Relaxed point defects in CsGaSi2Sb4Se12 (I-42d)

Each is one defect in a periodic cell, named by the atoms that it adds and removes. Nearby atoms may have rearranged, and its site needn't be the most stable one. Unless it was free, the lattice is the bulk crystal's, which may come from another functional.

Cs in place of one Se atom (Cs5Ga4Sb16Se47Si8, charge -2, atomic moments summing to 0.5 μB), relaxed in r2SCAN+rVV10:
80
Lattice="0 0 -13.1502 14.2698 0 0 0 -14.2698 0" pbc="T T T"
Cs 7.124 -7.339 -13.08
Se 4.304 -4.978 -13.147
Se 8.2 -12.357 -13.047
Ga 13.907 -14.243 -12.906
Se 6.31 -2.056 -12.836
Se 13.054 -12.267 -11.87
Se 0.849 -1.848 -11.92
Si 9.396 -10.927 -11.696
Sb 11.071 -7.446 -11.697
Si 5.298 -3.675 -11.584
Sb 3.068 -0.632 -11.58
Sb 3.27 -6.832 -11.482
Se 13.262 -8.682 -11.227
Se 1.302 -5.26 -11.188
Se 8.036 -9.512 -10.394
Sb 10.964 -12.41 -10.338
Se 6.5 -5.175 -10.343
Cs 7.34 -0.045 -10.137
Se 4.857 -11.495 -9.954
Ga 0.036 -6.882 -9.981
Se 4.129 -2.508 -10.031
Se 9.489 -3.046 -9.743
Se 12.496 -1.303 -9.558
Se 2.009 -13.745 -9.495
Se 12.462 -5.662 -9.076
Sb 0.841 -10.39 -8.923
Se 1.753 -7.987 -8.709
Si 3.613 -12.574 -8.373
Sb 6.747 -10.583 -8.368
Cs 11.015 -8.983 -8.266
Sb 7.549 -3.946 -8.27
Sb 13.772 -3.6 -8.235
Si 10.817 -1.93 -8.231
Se 5.476 -8.431 -7.894
Se 8.894 -6.036 -7.677
Se 5.147 -13.779 -7.196
Se 9.249 -0.61 -7.191
Se 2.395 -11.291 -6.962
Cs 14.189 -14.109 -6.602
Ga 7.144 -7.281 -6.598
Se 11.84 -3.074 -6.551
Se 2.8 -2.475 -6.582
Se 11.321 -11.933 -6.325
Se 0.585 -5.226 -6.114
Se 13.715 -9.278 -5.942
Se 8.342 -9.007 -5.424
Se 5.965 -5.543 -5.439
Sb 3.83 -0.527 -5.161
Sb 10.25 -13.896 -4.973
Si 1.701 -3.678 -4.96
Si 12.507 -10.695 -4.776
Sb 3.811 -6.764 -4.836
Sb 10.411 -7.654 -4.716
Se 8.076 -12.625 -4.576
Se 5.871 -1.911 -4.559
Se 0.666 -2 -3.77
Se 13.441 -12.362 -3.506
Se 2.976 -4.743 -3.382
Ga 6.996 -0.146 -3.386
Se 11.219 -9.613 -3.211
Cs 0.051 -7.17 -3.198
Se 11.796 -4.097 -3.249
Se 2.322 -10.263 -3.134
Se 5.06 -7.902 -2.816
Se 9.068 -6.451 -2.824
Se 8.799 -1.309 -2.306
Se 5.296 -13.301 -2.124
Sb 6.699 -11.195 -1.739
Si 10.613 -5.215 -1.683
Sb 7.415 -3.344 -1.679
Sb 13.715 -3.09 -1.688
Si 3.561 -9.137 -1.608
Sb 0.331 -11.087 -1.532
Se 12.27 -1.091 -1.114
Se 1.556 -13.219 -0.891
Se 12.259 -6.232 -0.487
Se 2.023 -8.049 -0.317
Se 4.846 -10.252 -0.093
Se 10.159 -9.367 -0.066
Se 9.349 -4.188 -0.1

Cs in place of one Sb atom (Cs5Ga4Sb15Se48Si8, charge -2), relaxed in r2SCAN+rVV10:
80
Lattice="0 0 -13.1502 14.2698 0 0 0 -14.2698 0" pbc="T T T"
Cs 7.159 -7.118 -13.099
Se 4.278 -4.669 -13.11
Se 10.021 -9.571 -12.951
Se 6.518 -1.902 -12.688
Se 7.646 -12.212 -12.568
Se 13.113 -12.263 -12.52
Cs 10.318 -0.349 -12.154
Se 1.078 -1.64 -12.017
Sb 3.295 -6.623 -11.6
Sb 11.025 -7.644 -11.478
Si 5.347 -3.476 -11.499
Sb 3.183 -0.325 -11.474
Si 8.878 -10.723 -11.298
Se 1.196 -5.288 -11.063
Se 13.209 -8.876 -11.044
Se 7.626 -9.058 -10.304
Se 6.438 -5.059 -10.276
Se 4.138 -2.304 -9.979
Ga 0.035 -7.05 -9.906
Se 9.852 -11.948 -9.783
Se 4.756 -11.354 -9.733
Se 9.585 -3.027 -9.667
Cs 7.112 -0.032 -9.666
Se 12.55 -1.155 -9.479
Se 1.968 -13.576 -9.371
Se 12.53 -5.865 -8.83
Se 1.778 -8.213 -8.709
Sb 6.734 -10.365 -8.259
Si 3.521 -12.42 -8.158
Sb 0.403 -10.284 -8.152
Sb 7.632 -3.953 -8.19
Sb 13.873 -3.773 -8.16
Si 10.951 -1.926 -8.159
Se 8.88 -6.13 -7.8
Se 5.3 -8.335 -7.605
Se 9.36 -0.683 -7.051
Se 5.071 -13.529 -6.896
Se 2.325 -11.256 -6.616
Ga 7.109 -7.179 -6.551
Cs 14.194 -14.242 -6.513
Se 11.326 -11.771 -6.471
Se 11.944 -3.137 -6.502
Se 2.98 -2.43 -6.528
Se 0.814 -5.28 -6.208
Se 13.562 -9.052 -6.101
Se 8.276 -8.909 -5.351
Se 6.043 -5.373 -5.404
Sb 10.444 -13.758 -4.991
Si 1.891 -3.73 -4.987
Si 12.456 -10.628 -4.853
Sb 10.341 -7.514 -4.864
Sb 3.873 -0.535 -4.926
Sb 3.986 -6.798 -4.812
Se 8.266 -12.522 -4.512
Se 6.037 -1.814 -4.49
Se 0.74 -2.136 -3.826
Se 13.498 -12.181 -3.584
Se 3.041 -4.802 -3.35
Se 2.388 -9.896 -3.308
Se 11.309 -9.402 -3.306
Ga 7.157 -0.025 -3.343
Cs 0.046 -7.141 -3.231
Se 11.908 -4.205 -3.161
Se 5.278 -7.743 -2.762
Se 9.091 -6.349 -2.84
Se 8.955 -1.257 -2.297
Se 5.391 -13.267 -2.097
Si 3.593 -8.93 -1.751
Sb 13.906 -3.233 -1.728
Si 10.696 -5.309 -1.594
Sb 7.543 -3.25 -1.559
Sb 6.627 -11.091 -1.544
Se 12.695 -1.035 -1.467
Se 1.876 -12.983 -1.292
Sb 0.195 -11.038 -1.318
Se 2.091 -7.743 -0.457
Se 12.213 -6.49 -0.388
Ga 0.091 -14.122 -0.158
Se 4.696 -10.09 -0.106
Se 9.503 -4.157 -0.023

Ga in place of one Se atom (Cs4Ga5Sb16Se47Si8, charge +1), relaxed in r2SCAN+rVV10:
80
Lattice="0 0 -13.1502 14.2698 0 0 0 -14.2698 0" pbc="T T T"
Se 10.063 -9.591 -13.053
Se 4.205 -4.799 -13.071
Cs 7.154 -7.169 -13.039
Se 7.676 -12.273 -12.675
Se 6.272 -1.909 -12.691
Se 12.943 -12.296 -12.294
Sb 10.825 -13.747 -12.05
Si 8.927 -10.784 -11.476
Sb 11.049 -7.659 -11.545
Sb 3.244 -6.737 -11.544
Si 5.223 -3.532 -11.489
Se 0.203 -1.594 -11.47
Sb 2.72 -0.681 -11.272
Se 13.195 -8.939 -11.073
Se 1.152 -5.375 -11.058
Se 6.483 -5.008 -10.274
Ga 12.233 -0.903 -10.252
Se 7.915 -9.194 -10.203
Se 10.038 -12.166 -10.046
Ga 0.032 -7.165 -9.895
Se 3.919 -2.525 -9.875
Se 4.768 -11.349 -9.759
Se 9.835 -2.981 -9.83
Cs 7.089 -0.126 -9.782
Se 1.918 -13.519 -9.27
Se 1.824 -8.267 -8.722
Se 12.57 -6.034 -8.685
Sb 7.817 -3.906 -8.294
Si 11.075 -1.863 -8.26
Sb 6.704 -10.394 -8.209
Sb 14.024 -4.025 -8.153
Si 3.599 -12.42 -8.141
Sb 0.455 -10.314 -8.106
Se 8.997 -6.095 -7.862
Se 5.401 -8.26 -7.738
Se 9.51 -0.57 -7.219
Se 5.139 -13.576 -6.939
Se 2.393 -11.284 -6.588
Ga 7.209 -7.143 -6.613
Se 12.137 -2.99 -6.614
Se 11.393 -11.79 -6.455
Se 2.949 -2.339 -6.465
Cs 14.218 0 -6.478
Se 13.654 -9.053 -6.065
Se 0.894 -5.256 -6.148
Se 8.332 -8.928 -5.451
Se 6.148 -5.343 -5.43
Sb 10.445 -13.769 -5.002
Si 12.524 -10.625 -4.858
Sb 4.042 -6.677 -4.89
Si 1.899 -3.623 -4.911
Sb 3.92 -0.436 -4.899
Sb 10.378 -7.555 -4.822
Se 8.26 -12.557 -4.592
Se 6.008 -1.808 -4.434
Se 13.613 -12.233 -3.657
Se 0.662 -2.105 -3.733
Se 11.361 -9.465 -3.289
Se 3.086 -4.756 -3.347
Ga 7.152 -0.004 -3.323
Se 2.451 -10.153 -3.191
Cs 0.052 -7.086 -3.219
Se 11.783 -4.205 -3.212
Se 5.205 -7.826 -2.821
Se 9.049 -6.468 -2.824
Se 5.36 -13.106 -2.216
Se 8.869 -1.121 -2.076
Sb 13.675 -3.204 -1.712
Sb 0.542 -11.083 -1.618
Sb 6.701 -11.026 -1.612
Si 3.611 -8.959 -1.646
Si 10.598 -5.329 -1.608
Sb 7.484 -3.177 -1.532
Se 12.423 -0.995 -1.429
Se 1.806 -13.265 -1.06
Se 2.026 -7.854 -0.425
Se 12.198 -6.449 -0.43
Ga 14.08 -14.153 -0.096
Se 4.79 -10.094 -0.071
Se 9.443 -4.162 -0.033

Ga in place of one Se atom (Cs4Ga5Sb16Se47Si8, charge +3), relaxed in r2SCAN+rVV10:
80
Lattice="0 0 -13.1502 14.2698 0 0 0 -14.2698 0" pbc="T T T"
Se 10.134 -9.782 -13.121
Se 9.427 -4.217 -13.066
Se 4.237 -4.684 -13.002
Se 7.647 -12.467 -12.776
Cs 7.138 -7.247 -12.835
Ga 12.328 -11.422 -12.526
Se 6.536 -2.007 -12.452
Se 1.358 -1.721 -12.17
Si 9.015 -11.116 -11.597
Sb 3.248 -6.668 -11.588
Sb 11.088 -7.75 -11.547
Sb 10.583 -0.856 -11.525
Sb 3.367 -0.316 -11.369
Si 5.264 -3.538 -11.326
Se 13.228 -9.08 -11.153
Se 1.076 -5.427 -11.093
Se 10.462 -12.562 -10.504
Se 8.216 -9.548 -10.158
Se 6.153 -5.172 -9.984
Ga 0.104 -7.253 -9.894
Se 9.409 -2.67 -9.864
Se 4.086 -2.295 -9.826
Se 12.496 -1.048 -9.778
Cs 7.047 -14.169 -9.651
Se 4.722 -11.271 -9.714
Se 1.966 -13.533 -9.423
Se 1.861 -8.382 -8.765
Se 12.506 -6.257 -8.766
Sb 13.83 -4.098 -8.288
Si 10.884 -1.851 -8.307
Si 3.521 -12.431 -8.152
Sb 6.688 -10.455 -8.167
Sb 0.422 -10.369 -8.077
Se 5.603 -8.171 -7.938
Sb 7.102 -3.964 -7.854
Se 8.988 -5.669 -7.698
Se 9.431 -0.543 -7.145
Se 5.068 -13.553 -6.906
Se 11.911 -3.13 -6.765
Ga 7.388 -7.18 -6.689
Se 2.321 -11.344 -6.562
Cs 14.12 -0.011 -6.642
Se 2.822 -2.305 -6.492
Se 11.328 -11.774 -6.444
Se 0.718 -5.218 -6.192
Se 13.628 -9.037 -6.08
Se 6.225 -5.338 -5.52
Se 8.427 -8.91 -5.445
Sb 10.423 -13.745 -4.959
Sb 3.956 -6.583 -4.967
Si 1.742 -3.583 -4.966
Si 12.508 -10.617 -4.89
Sb 3.855 -0.451 -4.89
Sb 10.422 -7.501 -4.746
Se 8.207 -12.584 -4.53
Se 5.944 -1.849 -4.448
Se 13.672 -12.19 -3.685
Se 0.53 -2.042 -3.743
Se 2.991 -4.702 -3.42
Se 2.396 -9.91 -3.324
Se 11.391 -9.461 -3.276
Cs 14.212 -6.934 -3.264
Ga 7.119 -0.084 -3.31
Se 11.684 -4.044 -3.071
Se 5.244 -7.686 -2.952
Se 9.078 -6.509 -2.706
Se 5.304 -13.205 -2.191
Se 8.876 -1.183 -2.071
Sb 0.387 -10.675 -1.805
Si 3.635 -8.811 -1.759
Sb 6.658 -11.118 -1.665
Sb 13.639 -3.099 -1.646
Si 10.606 -5.325 -1.506
Sb 7.496 -3.223 -1.438
Se 12.575 -0.724 -1.163
Se 1.8 -12.511 -0.655
Se 2.071 -7.681 -0.552
Se 12.237 -6.463 -0.37
Ga 0.391 -0.04 -0.307
Se 4.745 -10.037 -0.194

Ga in place of one Se atom (Cs4Ga5Sb16Se47Si8, charge +5), relaxed in r2SCAN+rVV10:
80
Lattice="0 0 -13.1502 14.2698 0 0 0 -14.2698 0" pbc="T T T"
Se 8.04 -12.154 -13.091
Cs 6.958 -7.324 -13.099
Se 4.103 -4.769 -13.102
Se 1.008 -12.382 -12.865
Se 6.383 -2.017 -12.819
Ga 14.265 -0.191 -12.843
Ga 12.277 -10.246 -12.617
Sb 10.355 -1.598 -12.165
Si 9.365 -10.746 -11.921
Se 1.277 -1.869 -11.915
Si 5.302 -3.611 -11.557
Se 11.228 -12.1 -11.543
Sb 3.282 -6.713 -11.533
Sb 3.371 -0.412 -11.417
Sb 11.149 -7.085 -11.252
Se 13.018 -8.839 -10.787
Se 1.232 -5.345 -10.828
Se 8.458 -9.427 -10.298
Se 6.322 -5.22 -10.289
Se 12.215 -1.561 -10.288
Cs 7.209 -14.126 -10.171
Se 4.29 -2.35 -9.943
Se 9.293 -3.213 -9.83
Se 4.954 -11.363 -9.716
Ga 0.29 -7.141 -9.627
Se 2.174 -13.584 -9.366
Se 1.984 -8.389 -8.586
Se 12.544 -6.221 -8.64
Si 10.713 -1.967 -8.54
Sb 6.958 -10.43 -8.257
Sb 13.804 -3.961 -8.213
Sb 7.272 -3.95 -8.181
Si 3.807 -12.539 -8.13
Sb 0.676 -10.491 -7.956
Se 5.651 -8.288 -7.997
Se 9.392 -0.397 -7.581
Se 8.849 -5.827 -7.519
Se 5.351 -13.78 -6.998
Se 11.82 -2.956 -6.836
Cs 14.216 -0.047 -6.735
Se 11.459 -11.857 -6.558
Se 2.64 -11.442 -6.501
Ga 7.1 -7.134 -6.482
Se 2.961 -2.397 -6.442
Se 0.526 -5.052 -6.044
Se 13.846 -9.261 -5.918
Se 5.796 -5.422 -5.391
Sb 10.38 -13.874 -5.259
Se 8.138 -8.802 -5.097
Si 12.476 -10.744 -4.875
Sb 3.65 -6.703 -4.9
Si 1.744 -3.497 -4.879
Sb 4.072 -0.532 -4.939
Se 8.333 -12.514 -4.66
Sb 10.292 -7.549 -4.749
Se 6.245 -1.87 -4.366
Se 0.689 -1.822 -3.663
Se 13.292 -12.448 -3.481
Ga 7.284 -14.188 -3.333
Se 11.266 -9.576 -3.345
Se 2.793 -4.759 -3.304
Cs 14.122 -7.07 -3.193
Se 11.946 -4.01 -3.119
Se 1.882 -10.212 -2.891
Se 4.784 -8.037 -2.893
Se 9.311 -6.387 -2.551
Se 5.419 -13.223 -2.161
Se 9.012 -1.158 -2.146
Sb 7.426 -3.124 -1.815
Sb 6.473 -10.959 -1.7
Sb 13.907 -3.12 -1.666
Sb 14.108 -10.979 -1.519
Si 3.282 -9.031 -1.483
Si 10.901 -5.169 -1.482
Se 12.389 -0.973 -0.952
Se 1.809 -7.813 -0.266
Se 10.269 -9.004 -0.097
Se 12.531 -6.024 -0.101
Se 4.552 -10.238 -0.03
Se 9.51 -4.051 -0.005

Ga in place of one Se atom (Cs4Ga5Sb16Se47Si8, charge -1), relaxed in r2SCAN+rVV10:
80
Lattice="0 0 -13.1502 14.2698 0 0 0 -14.2698 0" pbc="T T T"
Se 10.118 -9.761 -13.056
Se 4.294 -4.756 -13.064
Se 9.512 -4.249 -13.14
Cs 7.152 -7.296 -13.02
Se 6.506 -1.996 -12.553
Se 7.668 -12.354 -12.529
Se 13.289 -12.596 -11.952
Se 1.181 -1.791 -12.035
Sb 11.102 -13.968 -11.904
Sb 10.996 -7.673 -11.644
Sb 3.168 -6.675 -11.627
Si 9.046 -10.922 -11.413
Si 5.343 -3.595 -11.418
Sb 3.267 -0.488 -11.385
Se 1.069 -5.306 -11.264
Se 13.133 -8.885 -11.016
Se 6.466 -5.18 -10.226
Se 8.075 -9.291 -10.143
Se 10.205 -12.289 -10.009
Ga 14.158 -6.955 -9.983
Ga 11.948 -1.458 -10.017
Se 4.146 -2.45 -9.856
Se 4.798 -11.391 -9.801
Se 9.502 -2.829 -9.594
Cs 7.145 -0.081 -9.586
Se 2.012 -13.595 -9.388
Se 12.294 -5.633 -9.245
Sb 13.582 -3.433 -8.835
Se 1.613 -8.014 -8.654
Sb 0.379 -10.207 -8.258
Si 3.539 -12.388 -8.189
Sb 6.702 -10.448 -8.213
Sb 7.589 -4.038 -8.153
Si 10.699 -1.662 -7.948
Se 5.345 -8.342 -7.827
Se 8.927 -6.151 -7.749
Se 5.096 -13.383 -6.85
Se 2.303 -11.17 -6.72
Se 12.119 -2.971 -6.695
Ga 7.07 -7.21 -6.606
Se 9.039 -0.842 -6.595
Cs 14.212 -0.007 -6.628
Se 11.231 -11.933 -6.454
Se 3.043 -2.2 -6.406
Se 1.411 -5.282 -6.315
Se 13.442 -9.09 -6.204
Se 5.933 -5.346 -5.62
Se 8.155 -8.957 -5.352
Si 12.398 -10.684 -4.949
Sb 10.244 -7.592 -4.856
Sb 3.764 -6.587 -4.932
Si 2.024 -3.643 -4.944
Sb 10.36 -13.784 -4.764
Sb 3.925 -0.333 -4.811
Se 6.046 -1.678 -4.367
Se 8.301 -12.409 -4.191
Se 0.632 -2.166 -3.856
Se 13.613 -12.212 -3.771
Cs 0.039 -7.001 -3.452
Se 2.429 -10.037 -3.264
Se 11.308 -9.488 -3.348
Se 3.195 -4.658 -3.271
Se 11.775 -4.174 -3.213
Ga 7.159 -14.229 -3.115
Se 5.24 -7.827 -2.833
Se 9.013 -6.439 -2.832
Se 5.342 -13.161 -1.977
Se 8.937 -1.127 -1.984
Sb 13.794 -3.264 -1.773
Sb 0.529 -11.027 -1.729
Si 3.641 -8.897 -1.689
Si 10.63 -5.358 -1.641
Sb 7.577 -3.213 -1.472
Sb 6.639 -11.053 -1.393
Se 1.878 -13.14 -1.274
Se 12.597 -1.06 -1.306
Se 2.013 -7.751 -0.556
Se 12.204 -6.59 -0.558
Ga 0.132 -14.261 -0.091
Se 4.622 -10.091 -0.007

Ga in place of one Se atom (Cs4Ga5Sb16Se47Si8, charge -3), relaxed in r2SCAN+rVV10:
80
Lattice="0 0 -13.1502 14.2698 0 0 0 -14.2698 0" pbc="T T T"
Cs 7.202 -7.214 -13.009
Se 4.252 -4.713 -13.014
Se 6.513 -1.98 -12.507
Se 7.516 -12.325 -12.393
Se 13.458 -12.407 -12.071
Se 1.263 -1.768 -12.099
Sb 11.157 -13.598 -11.815
Sb 3.204 -6.716 -11.608
Si 8.951 -10.746 -11.525
Si 5.319 -3.562 -11.376
Sb 3.308 -0.388 -11.385
Se 13.208 -8.94 -11.28
Sb 11.159 -7.389 -11.227
Se 1.171 -5.321 -11.048
Se 7.917 -9.168 -10.176
Se 6.342 -5.174 -10.146
Se 10.217 -11.922 -10.022
Ga 14.214 -7.121 -10.014
Se 4.774 -11.402 -9.759
Se 4.177 -2.329 -9.834
Ga 12.078 -0.8 -9.833
Se 9.437 -3.023 -9.625
Cs 7.32 -0.016 -9.509
Se 1.979 -13.575 -9.398
Sb 13.813 -2.58 -9.362
Se 12.217 -6.102 -9.213
Se 1.661 -8.186 -8.682
Sb 0.35 -10.318 -8.301
Si 3.52 -12.426 -8.167
Sb 6.7 -10.408 -8.235
Sb 7.528 -3.965 -8.119
Si 10.753 -1.821 -8.116
Se 5.276 -8.369 -7.718
Se 8.824 -6.108 -7.637
Se 12.361 -3.021 -7.072
Se 5.067 -13.488 -6.867
Se 2.254 -11.252 -6.69
Se 9.117 -1.105 -6.605
Cs 0.054 -0.053 -6.566
Se 11.297 -12.083 -6.505
Ga 6.981 -7.181 -6.52
Se 3.035 -2.361 -6.385
Se 13.39 -9.159 -6.261
Se 1.226 -5.344 -6.289
Se 5.777 -5.372 -5.528
Se 8.098 -8.941 -5.29
Si 12.386 -10.764 -4.99
Sb 3.658 -6.681 -4.863
Si 1.908 -3.74 -4.925
Sb 10.409 -13.967 -4.836
Sb 10.232 -7.64 -4.844
Sb 3.91 -0.466 -4.83
Se 6.073 -1.74 -4.383
Se 8.374 -12.512 -4.334
Se 13.624 -12.234 -3.763
Se 0.643 -2.157 -3.829
Se 11.239 -9.614 -3.392
Cs 14.179 -7.096 -3.398
Se 2.419 -10.024 -3.274
Ga 7.178 -14.24 -3.185
Se 3.029 -4.756 -3.214
Se 11.774 -4.13 -3.226
Se 5.215 -7.819 -2.822
Se 9.103 -6.471 -2.77
Se 5.371 -13.159 -2.065
Se 8.925 -1.091 -1.964
Sb 0.51 -11.027 -1.709
Si 3.632 -8.917 -1.683
Sb 13.773 -3.247 -1.749
Si 10.697 -5.313 -1.595
Sb 7.569 -3.178 -1.451
Sb 6.697 -11.076 -1.358
Se 1.88 -13.148 -1.345
Se 12.587 -1.04 -1.265
Se 2.014 -7.764 -0.541
Se 12.279 -6.358 -0.374
Ga 0.139 -14.239 -0.101
Se 4.632 -10.122 -0.026
Se 9.901 -9.671 -0.028
Se 9.513 -4.187 0.001

Ga in place of one Se atom (Cs4Ga5Sb16Se47Si8, charge +2, atomic moments summing to 0.5 μB), loosely relaxed in r2SCAN+rVV10:
80
Lattice="0 0 -13.1502 14.2698 0 0 0 -14.2698 0" pbc="T T T"
Se 10.052 -9.403 -13.137
Se 4.193 -4.749 -13.053
Se 9.493 -4.187 -13.133
Cs 7.089 -7.168 -13.03
Se 7.908 -12.318 -12.725
Ga 12.183 -11.142 -12.673
Se 6.468 -2.02 -12.625
Se 1.347 -1.791 -12.133
Si 9.037 -10.738 -11.555
Sb 3.26 -6.724 -11.584
Sb 10.686 -0.014 -11.585
Sb 11.102 -7.46 -11.503
Si 5.316 -3.594 -11.441
Sb 3.387 -0.402 -11.392
Se 13.118 -8.98 -11.062
Se 1.138 -5.429 -11.035
Se 10.614 -11.932 -10.362
Se 8.01 -9.246 -10.204
Se 6.35 -5.186 -10.182
Ga 0.115 -7.228 -9.851
Se 4.186 -2.371 -9.879
Cs 7.126 -14.239 -9.805
Se 9.405 -3.022 -9.801
Se 4.767 -11.319 -9.743
Se 12.268 -0.891 -9.712
Se 2.029 -13.618 -9.419
Se 12.516 -6.195 -8.752
Se 1.851 -8.402 -8.734
Sb 13.81 -4.016 -8.282
Si 10.713 -1.888 -8.328
Si 3.584 -12.484 -8.183
Sb 6.714 -10.431 -8.193
Sb 7.545 -3.964 -8.167
Sb 0.45 -10.43 -8.102
Se 5.444 -8.288 -7.758
Se 8.956 -6.032 -7.704
Se 9.227 -0.662 -7.103
Se 5.151 -13.601 -6.964
Se 11.897 -3.041 -6.77
Cs 14.154 -0.043 -6.678
Se 2.368 -11.397 -6.596
Se 11.306 -11.881 -6.474
Ga 7.197 -7.18 -6.532
Se 2.922 -2.355 -6.524
Se 0.703 -5.173 -6.226
Se 13.624 -9.163 -6.088
Se 6.066 -5.392 -5.382
Se 8.289 -8.949 -5.322
Sb 10.356 -13.844 -4.988
Si 1.795 -3.588 -4.99
Si 12.48 -10.739 -4.903
Sb 3.948 -6.702 -4.872
Sb 3.921 -0.485 -4.945
Sb 10.364 -7.593 -4.802
Se 8.221 -12.569 -4.482
Se 6.008 -1.845 -4.423
Se 0.606 -2.012 -3.803
Se 13.632 -12.299 -3.672
Se 2.932 -4.745 -3.396
Se 11.359 -9.552 -3.315
Cs 14.253 -7.022 -3.316
Ga 7.128 -0.063 -3.262
Se 2.37 -10.083 -3.231
Se 11.774 -4.07 -3.172
Se 5.163 -7.829 -2.826
Se 9.161 -6.509 -2.727
Se 5.348 -13.225 -2.063
Se 8.917 -1.158 -2.072
Sb 0.28 -10.756 -1.782
Si 3.582 -8.97 -1.653
Sb 13.754 -3.166 -1.746
Sb 6.653 -11.106 -1.599
Si 10.689 -5.286 -1.567
Sb 7.561 -3.239 -1.53
Se 12.572 -0.893 -1.175
Se 2.011 -7.824 -0.463
Se 1.582 -12.477 -0.377
Se 12.337 -6.341 -0.373
Ga 0.296 -0.121 -0.224
Se 4.742 -10.131 -0.067

Ga in place of one Se atom (Cs4Ga5Sb16Se47Si8, charge +4, atomic moments summing to 0.6 μB), loosely relaxed in r2SCAN+rVV10:
80
Lattice="0 0 -13.1502 14.2698 0 0 0 -14.2698 0" pbc="T T T"
Se 4.098 -4.75 -13.083
Se 9.601 -3.989 -13.127
Se 7.956 -12.334 -13.037
Cs 7.059 -7.238 -12.955
Ga 0.008 -0.012 -12.922
Se 6.417 -2.005 -12.745
Se 0.606 -12.049 -12.639
Ga 12.346 -10.873 -12.432
Se 1.359 -1.717 -12.178
Sb 10.486 -1.317 -12.128
Si 9.224 -10.943 -11.785
Sb 3.239 -6.733 -11.57
Si 5.252 -3.565 -11.522
Sb 11.019 -7.463 -11.407
Sb 3.377 -0.257 -11.423
Se 10.894 -12.394 -11.074
Se 1.091 -5.481 -10.993
Se 12.916 -9.068 -10.714
Se 8.29 -9.528 -10.262
Se 12.311 -1.525 -10.269
Se 6.223 -5.151 -10.192
Cs 7.16 -14.134 -10.049
Se 4.183 -2.267 -9.974
Se 9.25 -3.049 -9.872
Se 4.839 -11.32 -9.704
Ga 0.158 -7.257 -9.712
Se 2.072 -13.574 -9.376
Se 1.931 -8.422 -8.678
Se 12.519 -6.264 -8.637
Si 10.747 -1.934 -8.563
Sb 6.835 -10.455 -8.194
Sb 13.796 -4.051 -8.24
Si 3.7 -12.519 -8.134
Sb 7.295 -3.881 -8.149
Se 5.621 -8.252 -7.967
Sb 0.598 -10.47 -7.948
Se 8.889 -5.789 -7.63
Se 9.489 -0.319 -7.587
Se 5.259 -13.749 -7.02
Se 11.819 -2.982 -6.875
Cs 14.16 -0.049 -6.691
Se 11.457 -11.766 -6.523
Se 2.551 -11.442 -6.494
Ga 7.184 -7.112 -6.549
Se 2.891 -2.367 -6.459
Se 0.535 -5.083 -6.044
Se 13.835 -9.173 -5.927
Se 5.93 -5.374 -5.436
Sb 10.419 -13.809 -5.245
Se 8.253 -8.8 -5.224
Sb 3.809 -6.683 -4.876
Si 1.743 -3.523 -4.891
Sb 4.037 -0.521 -4.942
Si 12.514 -10.677 -4.847
Se 8.31 -12.537 -4.681
Sb 10.351 -7.487 -4.749
Se 6.167 -1.877 -4.419
Se 0.666 -1.865 -3.647
Se 13.463 -12.299 -3.481
Ga 7.23 -14.238 -3.391
Se 11.321 -9.482 -3.319
Se 2.885 -4.719 -3.332
Cs 14.249 -7.045 -3.198
Se 11.934 -4.054 -3.09
Se 2.307 -10.404 -2.994
Se 5.003 -7.866 -2.837
Se 9.247 -6.41 -2.566
Se 5.403 -13.146 -2.27
Se 8.988 -1.11 -2.142
Sb 6.638 -10.985 -1.716
Sb 0.049 -10.587 -1.7
Sb 7.565 -3.16 -1.661
Si 3.498 -9.053 -1.586
Sb 13.835 -3.082 -1.632
Si 10.855 -5.242 -1.471
Se 12.39 -0.832 -1.004
Se 1.933 -7.909 -0.38
Se 12.431 -6.284 -0.181
Se 4.774 -10.159 -0.053
Se 10.188 -9.359 -0.039
